Relaxed structures from a DFT study of Ir on Mo's site at the 1/2⟨111⟩ edge dislocation in Mo (Im-3m)

They can include metastable forms and reference structures, such as a clean host or a free molecule. Learned potentials proposed many of the starting structures, and made any amorphous part.

The defect in the dipole's cell (IrMo608), relaxed in PBEsol with the first 430 atoms held:
609
Lattice="39.4671 0 0 0.48 30.9928 -2.5555 0 0 7.6665" pbc="T T T"
Mo 0.737 15.525 -1.279
Mo 19.166 15.548 -1.276
Mo 3.352 15.666 -1.283
Mo 16.553 15.688 -1.271
Mo 5.978 15.79 -1.285
Mo 13.926 15.808 -1.269
Mo 8.623 15.868 -1.281
Mo 11.278 15.875 -1.274
Mo 19.305 20.083 -1.265
Mo 3.249 20.169 -1.292
Mo 16.651 20.191 -1.264
Mo 5.921 20.255 -1.288
Mo 8.605 20.305 -1.281
Mo 11.294 20.31 -1.274
Mo 13.979 20.27 -1.267
Mo 3.116 24.606 -1.279
Mo 16.776 24.633 -1.279
Mo 5.853 24.684 -1.278
Mo 8.585 24.732 -1.278
Mo 11.314 24.739 -1.277
Mo 14.043 24.704 -1.277
Mo 19.711 28.874 -1.284
Mo 2.982 28.958 -1.275
Mo 16.897 29.002 -1.282
Mo 5.782 29.067 -1.276
Mo 8.563 29.141 -1.276
Mo 14.105 29.103 -1.283
Mo 11.332 29.156 -1.281
Mo 7.921 9.15 -0.061
Mo 0.536 0.027 -0.001
Mo 17.433 0.123 -0.001
Mo 3.369 0.162 -0.002
Mo 6.193 0.287 -0.003
Mo 14.602 0.259 -0.001
Mo 8.998 0.365 -0.001
Mo 11.792 0.355 -0.001
Mo 26 4.092 0.002
Mo 28.751 4.053 -0.001
Mo 31.499 4.063 -0.003
Mo 34.255 4.121 -0.004
Mo 23.237 4.174 0.003
Mo 37.024 4.211 -0.005
Mo 0.342 4.321 -0.009
Mo 20.457 4.281 0.006
Mo 3.151 4.448 -0.015
Mo 17.654 4.41 0.012
Mo 6.005 4.602 -0.018
Mo 14.806 4.567 0.015
Mo 11.882 4.737 0
Mo 8.942 4.756 -0.001
Mo 26.061 8.509 -0.007
Mo 28.769 8.474 -0.003
Mo 31.477 8.481 0.001
Mo 34.185 8.527 0.005
Mo 23.36 8.578 -0.009
Mo 36.887 8.604 0.007
Mo 20.668 8.673 -0.008
Mo 39.581 8.703 0.005
Mo 2.783 8.817 0
Mo 17.996 8.785 -0.003
Mo 15.368 8.926 0.015
Mo 5.402 8.957 -0.021
Mo 10.372 9.237 0.008
Mo 28.786 12.909 -0.006
Mo 31.459 12.915 0.003
Mo 26.12 12.958 -0.013
Mo 34.122 12.977 0.009
Mo 23.472 13.054 -0.015
Mo 36.768 13.08 0.011
Mo 20.845 13.179 -0.012
Mo 39.395 13.207 0.009
Mo 2.541 13.349 0.006
Mo 18.233 13.32 -0.008
Mo 5.145 13.5 0.004
Mo 15.631 13.474 -0.004
Mo 7.76 13.626 0.002
Mo 13.021 13.609 -0.001
Mo 10.391 13.67 0
Mo 20.969 17.727 0.007
Mo 39.271 17.75 -0.011
Mo 2.426 17.883 -0.013
Mo 18.353 17.864 0.012
Mo 5.066 17.995 -0.012
Mo 15.719 17.981 0.014
Mo 7.724 18.072 -0.007
Mo 10.396 18.096 0.002
Mo 13.065 18.064 0.01
Mo 2.286 22.367 -0.008
Mo 15.813 22.448 0.007
Mo 18.508 22.36 0.006
Mo 4.986 22.452 -0.007
Mo 7.693 22.509 -0.004
Mo 10.401 22.529 0.001
Mo 13.109 22.507 0.004
Mo 2.124 26.756 0.004
Mo 18.688 26.756 -0.007
Mo 4.898 26.854 0.002
Mo 7.657 26.924 0.001
Mo 10.407 26.95 0
Mo 13.156 26.926 -0.003
Mo 15.914 26.857 -0.004
Mo 21.696 30.924 -0.001
Mo 12.836 9.119 0.058
Mo 4.847 6.682 1.25
Mo 7.726 6.818 1.226
Mo 22.242 2.038 1.281
Mo 36.157 2.006 1.274
Mo 38.969 2.127 1.272
Mo 19.421 2.17 1.283
Mo 2.33 2.26 1.269
Mo 16.58 2.319 1.285
Mo 5.179 2.408 1.269
Mo 8.033 2.543 1.271
Mo 13.721 2.477 1.281
Mo 10.875 2.571 1.279
Mo 25.12 6.316 1.276
Mo 27.85 6.268 1.276
Mo 30.578 6.262 1.276
Mo 33.309 6.298 1.277
Mo 22.385 6.396 1.278
Mo 36.044 6.367 1.277
Mo 19.643 6.496 1.283
Mo 38.785 6.46 1.275
Mo 2.066 6.567 1.267
Mo 16.886 6.612 1.296
Mo 14.068 6.742 1.31
Mo 11.056 6.852 1.3
Mo 27.882 10.699 1.27
Mo 30.571 10.69 1.277
Mo 33.258 10.725 1.284
Mo 22.534 10.842 1.262
Mo 25.2 10.752 1.264
Mo 35.934 10.801 1.29
Mo 38.594 10.906 1.29
Mo 1.764 11.03 1.288
Mo 19.887 10.957 1.265
Mo 17.268 11.093 1.27
Mo 4.369 11.178 1.281
Mo 14.681 11.264 1.281
Mo 6.945 11.353 1.271
Mo 12.107 11.42 1.286
Mo 9.524 11.462 1.274
Mo 22.646 15.356 1.27
Mo 38.463 15.43 1.279
Mo 20.036 15.499 1.276
Mo 1.608 15.573 1.275
Mo 17.425 15.642 1.284
Mo 4.225 15.71 1.271
Mo 6.857 15.822 1.271
Mo 14.804 15.772 1.287
Mo 9.509 15.879 1.276
Mo 12.163 15.86 1.284
Mo 20.184 20.042 1.288
Mo 1.477 20.097 1.264
Mo 4.138 20.201 1.263
Mo 14.872 20.248 1.29
Mo 17.538 20.157 1.291
Mo 6.814 20.276 1.27
Mo 9.502 20.311 1.276
Mo 12.19 20.302 1.284
Mo 4.029 24.635 1.277
Mo 17.689 24.604 1.276
Mo 6.765 24.704 1.276
Mo 9.495 24.739 1.278
Mo 12.223 24.732 1.278
Mo 14.953 24.684 1.278
Mo 1.106 28.876 1.282
Mo 3.917 28.997 1.28
Mo 17.833 28.961 1.272
Mo 6.712 29.097 1.28
Mo 12.255 29.145 1.275
Mo 15.033 29.074 1.272
Mo 9.486 29.154 1.278
Mo 37.95 4.246 2.55
Mo 1.275 4.361 2.545
Mo 4.096 4.495 2.539
Mo 6.971 4.659 2.537
Mo 26.964 8.493 2.55
Mo 21.564 8.639 2.547
Mo 24.26 8.552 2.547
Mo 6.254 9.014 2.521
Mo 8.748 9.203 2.507
Mo 27.007 12.936 2.544
Mo 24.353 13.019 2.54
Mo 21.718 13.135 2.542
Mo 19.102 13.271 2.546
Mo 0.676 17.796 2.544
Mo 3.303 17.923 2.542
Mo 5.95 18.025 2.544
Mo 3.185 22.398 2.547
Mo 5.887 22.475 2.549
Mo 19.617 26.718 2.547
Mo 1.48 0.072 2.554
Mo 18.378 0.075 2.554
Mo 4.312 0.206 2.554
Mo 15.544 0.216 2.554
Mo 7.13 0.321 2.553
Mo 12.727 0.331 2.556
Mo 9.93 0.373 2.554
Mo 24.16 4.143 2.558
Mo 26.917 4.074 2.557
Mo 29.666 4.051 2.554
Mo 32.417 4.078 2.552
Mo 35.176 4.148 2.552
Mo 21.386 4.243 2.561
Mo 18.592 4.365 2.566
Mo 15.761 4.51 2.57
Mo 12.871 4.684 2.567
Mo 9.923 4.78 2.555
Mo 29.671 8.472 2.554
Mo 32.38 8.492 2.558
Mo 35.087 8.55 2.561
Mo 37.787 8.635 2.562
Mo 1.008 8.739 2.56
Mo 18.882 8.746 2.551
Mo 3.665 8.86 2.552
Mo 16.235 8.876 2.562
Mo 13.665 9.045 2.599
Mo 11.18 9.222 2.593
Mo 29.677 12.905 2.552
Mo 32.348 12.93 2.561
Mo 35.006 13.008 2.566
Mo 37.646 13.12 2.566
Mo 0.801 13.253 2.564
Mo 3.409 13.399 2.561
Mo 16.498 13.422 2.551
Mo 6.015 13.547 2.559
Mo 13.892 13.569 2.553
Mo 8.635 13.652 2.557
Mo 11.269 13.661 2.556
Mo 19.227 17.82 2.566
Mo 16.6 17.945 2.569
Mo 13.952 18.041 2.567
Mo 8.614 18.086 2.55
Mo 11.287 18.092 2.56
Mo 19.405 22.326 2.561
Mo 16.712 22.421 2.562
Mo 8.596 22.52 2.553
Mo 11.304 22.526 2.557
Mo 14.012 22.491 2.56
Mo 3.05 26.791 2.558
Mo 16.837 26.826 2.55
Mo 5.819 26.882 2.557
Mo 8.574 26.938 2.556
Mo 11.323 26.948 2.554
Mo 14.074 26.907 2.552
Mo 39.539 30.976 2.555
Mo 23.177 1.997 3.836
Mo 37.092 2.045 3.829
Mo 20.364 2.124 3.837
Mo 0.443 2.17 3.827
Mo 3.277 2.308 3.824
Mo 17.53 2.267 3.84
Mo 14.674 2.425 3.839
Mo 6.132 2.458 3.825
Mo 8.98 2.568 3.826
Mo 11.822 2.555 3.837
Mo 26.031 6.296 3.831
Mo 28.759 6.262 3.831
Mo 31.488 6.269 3.831
Mo 34.22 6.318 3.832
Mo 23.297 6.366 3.832
Mo 36.957 6.397 3.832
Mo 0.233 6.494 3.828
Mo 20.558 6.461 3.835
Mo 2.987 6.605 3.816
Mo 17.809 6.572 3.845
Mo 5.788 6.724 3.801
Mo 8.73 6.847 3.791
Mo 26.093 10.73 3.821
Mo 28.778 10.691 3.827
Mo 31.467 10.697 3.834
Mo 34.152 10.747 3.842
Mo 23.421 10.809 3.817
Mo 36.823 10.834 3.845
Mo 20.767 10.916 3.819
Mo 39.476 10.945 3.845
Mo 18.138 11.045 3.824
Mo 2.636 11.076 3.842
Mo 5.231 11.236 3.833
Mo 15.54 11.203 3.832
Mo 7.805 11.399 3.826
Mo 12.967 11.376 3.841
Mo 10.387 11.468 3.835
Mo 23.518 15.311 3.824
Mo 36.719 15.337 3.837
Mo 20.905 15.451 3.829
Mo 39.334 15.478 3.833
Mo 2.48 15.62 3.828
Mo 18.296 15.595 3.837
Mo 15.679 15.732 3.841
Mo 5.101 15.752 3.825
Mo 7.739 15.848 3.828
Mo 13.045 15.837 3.841
Mo 10.394 15.881 3.835
Mo 2.362 20.134 3.819
Mo 18.423 20.121 3.846
Mo 5.028 20.23 3.821
Mo 15.762 20.221 3.846
Mo 7.709 20.293 3.827
Mo 10.398 20.313 3.834
Mo 13.085 20.288 3.841
Mo 2.202 24.575 3.833
Mo 18.602 24.572 3.83
Mo 4.942 24.661 3.832
Mo 7.675 24.72 3.832
Mo 10.405 24.741 3.833
Mo 13.133 24.72 3.833
Mo 15.864 24.66 3.832
Mo 2.045 28.918 3.836
Mo 18.771 28.919 3.827
Mo 4.851 29.034 3.835
Mo 15.964 29.04 3.828
Mo 7.638 29.122 3.835
Mo 13.179 29.128 3.829
Mo 10.409 29.159 3.832
Mo 15.018 6.695 3.86
Mo 12.106 6.833 3.881
Mo 19.324 0.027 5.11
Mo 2.425 0.117 5.11
Mo 5.254 0.248 5.109
Mo 16.488 0.17 5.109
Mo 8.065 0.348 5.109
Mo 13.663 0.298 5.111
Mo 10.86 0.369 5.109
Mo 25.081 4.116 5.113
Mo 27.834 4.061 5.111
Mo 30.582 4.054 5.108
Mo 33.335 4.097 5.107
Mo 22.313 4.207 5.115
Mo 36.099 4.179 5.106
Mo 19.526 4.322 5.119
Mo 38.878 4.283 5.103
Mo 2.211 4.403 5.099
Mo 5.047 4.546 5.093
Mo 16.71 4.458 5.126
Mo 13.843 4.626 5.127
Mo 7.948 4.712 5.099
Mo 10.895 4.772 5.108
Mo 25.16 8.528 5.103
Mo 27.866 8.482 5.106
Mo 30.574 8.474 5.11
Mo 33.283 8.508 5.114
Mo 22.462 8.607 5.102
Mo 35.988 8.576 5.117
Mo 19.774 8.708 5.104
Mo 38.685 8.668 5.117
Mo 1.898 8.776 5.114
Mo 17.114 8.829 5.112
Mo 4.54 8.907 5.101
Mo 14.512 8.981 5.139
Mo 7.095 9.082 5.061
Mo 9.574 9.234 5.087
Mo 27.895 12.919 5.101
Mo 30.568 12.907 5.111
Mo 25.235 12.986 5.096
Mo 33.236 12.951 5.118
Mo 35.888 13.042 5.121
Mo 22.594 13.093 5.096
Mo 19.972 13.224 5.099
Mo 38.521 13.163 5.121
Mo 1.672 13.3 5.119
Mo 4.277 13.45 5.115
Mo 17.365 13.37 5.104
Mo 14.762 13.523 5.107
Mo 6.886 13.59 5.114
Mo 12.146 13.64 5.111
Mo 9.513 13.667 5.112
Mo 1.55 17.84 5.099
Mo 20.099 17.774 5.12
Mo 17.478 17.906 5.124
Mo 4.184 17.96 5.098
Mo 14.837 18.013 5.123
Mo 6.836 18.051 5.101
Mo 9.504 18.094 5.109
Mo 12.177 18.081 5.118
Mo 4.085 22.426 5.103
Mo 17.611 22.392 5.118
Mo 6.79 22.494 5.105
Mo 9.499 22.527 5.11
Mo 12.207 22.519 5.113
Mo 14.913 22.471 5.117
Mo 3.974 26.824 5.113
Mo 17.761 26.792 5.105
Mo 6.739 26.905 5.112
Mo 9.491 26.947 5.111
Mo 12.239 26.94 5.108
Mo 14.993 26.884 5.107
Mo 20.75 30.972 5.11
Mo 12.011 9.179 5.168
Mo 6.746 6.771 6.35
Mo 21.304 2.08 6.392
Mo 38.03 2.085 6.383
Mo 1.385 2.214 6.382
Mo 18.477 2.218 6.394
Mo 4.227 2.357 6.38
Mo 15.628 2.372 6.396
Mo 7.084 2.505 6.384
Mo 12.77 2.521 6.391
Mo 9.927 2.575 6.386
Mo 24.209 6.34 6.387
Mo 26.94 6.28 6.386
Mo 29.668 6.26 6.387
Mo 32.398 6.281 6.387
Mo 35.132 6.341 6.387
Mo 21.472 6.427 6.389
Mo 37.871 6.428 6.387
Mo 1.149 6.53 6.381
Mo 18.727 6.533 6.397
Mo 3.913 6.644 6.367
Mo 15.956 6.653 6.412
Mo 13.098 6.794 6.433
Mo 9.837 6.851 6.375
Mo 26.987 10.712 6.378
Mo 29.674 10.688 6.385
Mo 32.363 10.709 6.392
Mo 24.31 10.779 6.374
Mo 35.044 10.772 6.399
Mo 21.649 10.878 6.373
Mo 37.71 10.868 6.401
Mo 0.888 10.987 6.401
Mo 19.011 11 6.377
Mo 3.505 11.125 6.396
Mo 16.403 11.146 6.383
Mo 6.089 11.297 6.385
Mo 13.826 11.325 6.396
Mo 8.665 11.438 6.381
Mo 11.248 11.452 6.396
Mo 21.775 15.403 6.383
Mo 37.592 15.383 6.391
Mo 27.965 24.163 -1.36
Mo 29.69 19.541 -1.283
Mo 27.108 19.627 -1.29
Mo 32.259 19.607 -1.269
Mo 24.534 19.798 -1.279
Mo 34.845 19.757 -1.271
Mo 37.437 19.925 -1.286
Mo 21.935 19.953 -1.271
Mo 0.597 20.057 -1.291
Mo 25.065 24.306 -1.315
Mo 22.266 24.427 -1.295
Mo 37.081 24.397 -1.258
Mo 19.517 24.538 -1.283
Mo 39.838 24.509 -1.274
Mo 31.092 28.43 -1.278
Mo 28.245 28.455 -1.281
Mo 33.931 28.531 -1.281
Mo 25.4 28.575 -1.287
Mo 22.546 28.732 -1.287
Mo 36.789 28.688 -1.272
Mo 39.63 28.832 -1.273
Mo 31.362 24.126 -1.215
Mo 34.273 24.271 -1.24
Mo 28.899 21.771 -0.051
Mo 28.804 17.346 -0.003
Mo 26.183 17.434 0.001
Mo 31.436 17.353 0.002
Mo 34.055 17.455 -0.003
Mo 23.575 17.577 0.002
Mo 36.664 17.602 -0.004
Mo 26.413 21.958 -0.05
Mo 33.821 21.984 0.05
Mo 23.84 22.123 -0.013
Mo 36.408 22.14 0.01
Mo 21.191 22.252 0.001
Mo 39.065 22.264 -0.004
Mo 30.143 26.215 -0.008
Mo 27.202 26.314 -0.019
Mo 33.086 26.328 0.01
Mo 24.313 26.49 -0.02
Mo 35.969 26.502 0.015
Mo 21.483 26.634 -0.014
Mo 38.796 26.641 0.01
Mo 30.144 30.627 -0.004
Mo 27.346 30.669 -0.005
Mo 32.943 30.676 -0.001
Mo 24.531 30.783 -0.001
Mo 35.76 30.793 -0.002
Mo 38.592 30.928 -0.001
Mo 31.332 21.785 0.063
Mo 28.939 24.122 1.214
Mo 26.005 24.258 1.233
Mo 30.587 1.847 1.275
Mo 25.041 1.926 1.28
Mo 27.819 1.857 1.279
Mo 33.362 1.904 1.273
Mo 27.911 15.143 1.272
Mo 30.564 15.127 1.277
Mo 25.27 15.229 1.267
Mo 33.213 15.182 1.284
Mo 35.846 15.292 1.284
Mo 30.549 19.549 1.289
Mo 27.977 19.589 1.269
Mo 33.129 19.647 1.289
Mo 25.393 19.734 1.268
Mo 35.705 19.822 1.277
Mo 22.805 19.905 1.282
Mo 38.31 19.972 1.268
Mo 35.208 24.319 1.312
Mo 23.189 24.387 1.253
Mo 38.004 24.435 1.29
Mo 1.286 24.542 1.279
Mo 20.431 24.503 1.27
Mo 29.194 28.428 1.268
Mo 26.359 28.518 1.275
Mo 32.044 28.467 1.272
Mo 34.889 28.587 1.282
Mo 23.497 28.678 1.268
Mo 37.739 28.74 1.283
Mo 20.653 28.828 1.27
Mo 32.316 24.18 1.356
Mo 37.532 17.652 2.549
Mo 27.231 21.871 2.483
Mo 24.701 22.071 2.536
Mo 0.491 22.3 2.549
Mo 31.141 26.276 2.517
Mo 25.277 26.428 2.539
Mo 22.421 26.588 2.54
Mo 29.682 17.342 2.557
Mo 27.057 17.399 2.555
Mo 32.311 17.377 2.555
Mo 24.442 17.524 2.557
Mo 34.926 17.501 2.552
Mo 21.84 17.679 2.561
Mo 32.156 21.838 2.624
Mo 29.682 21.866 2.561
Mo 34.672 22.038 2.588
Mo 22.077 22.214 2.554
Mo 37.29 22.185 2.557
Mo 28.212 26.255 2.557
Mo 34.056 26.394 2.576
Mo 36.916 26.551 2.569
Mo 39.73 26.681 2.562
Mo 28.281 30.648 2.553
Mo 31.074 30.636 2.553
Mo 25.472 30.74 2.552
Mo 33.881 30.713 2.555
Mo 36.703 30.837 2.554
Mo 22.642 30.875 2.554
Mo 28.743 1.844 3.832
Mo 25.969 1.897 3.836
Mo 31.512 1.861 3.828
Mo 34.291 1.933 3.829
Mo 28.795 15.129 3.828
Mo 31.447 15.137 3.836
Mo 26.147 15.194 3.824
Mo 34.093 15.213 3.84
Mo 28.837 19.58 3.824
Mo 31.401 19.592 3.845
Mo 26.25 19.67 3.823
Mo 33.987 19.694 3.84
Mo 23.671 19.853 3.834
Mo 36.57 19.874 3.829
Mo 21.061 19.999 3.842
Mo 39.185 20.016 3.822
Mo 26.982 24.191 3.776
Ir 30.204 24.21 3.806
Mo 24.121 24.347 3.804
Mo 21.346 24.464 3.822
Mo 38.923 24.472 3.84
Mo 30.145 28.42 3.829
Mo 27.306 28.48 3.823
Mo 32.985 28.495 3.837
Mo 24.446 28.628 3.823
Mo 35.843 28.64 3.839
Mo 21.598 28.78 3.825
Mo 38.686 28.786 3.838
Mo 33.296 24.207 3.886
Mo 36.154 24.358 3.858
Mo 30.558 17.344 5.109
Mo 27.928 17.364 5.11
Mo 33.182 17.415 5.11
Mo 25.312 17.478 5.112
Mo 35.796 17.549 5.107
Mo 22.708 17.628 5.115
Mo 38.401 17.702 5.103
Mo 28.074 21.809 5.055
Mo 30.541 21.876 5.122
Mo 25.568 22.017 5.075
Mo 35.544 22.09 5.126
Mo 22.962 22.171 5.106
Mo 38.177 22.227 5.11
Mo 1.388 22.335 5.104
Mo 20.3 22.29 5.115
Mo 29.157 26.244 5.13
Mo 32.085 26.27 5.105
Mo 26.231 26.379 5.085
Mo 35.008 26.442 5.121
Mo 23.366 26.54 5.093
Mo 37.859 26.597 5.123
Mo 1.193 26.72 5.116
Mo 20.548 26.677 5.1
Mo 29.215 30.631 5.107
Mo 26.409 30.703 5.108
Mo 32.008 30.654 5.108
Mo 23.587 30.829 5.11
Mo 34.819 30.751 5.111
Mo 37.648 30.883 5.11
Mo 33.004 21.891 5.187
Mo 29.665 1.843 6.387
Mo 26.895 1.873 6.39
Mo 32.435 1.878 6.384
Mo 24.11 1.961 6.391
Mo 35.223 1.968 6.385
Mo 29.678 15.124 6.387
Mo 27.028 15.166 6.379
Mo 32.331 15.155 6.392
Mo 24.393 15.268 6.379
Mo 34.97 15.251 6.396
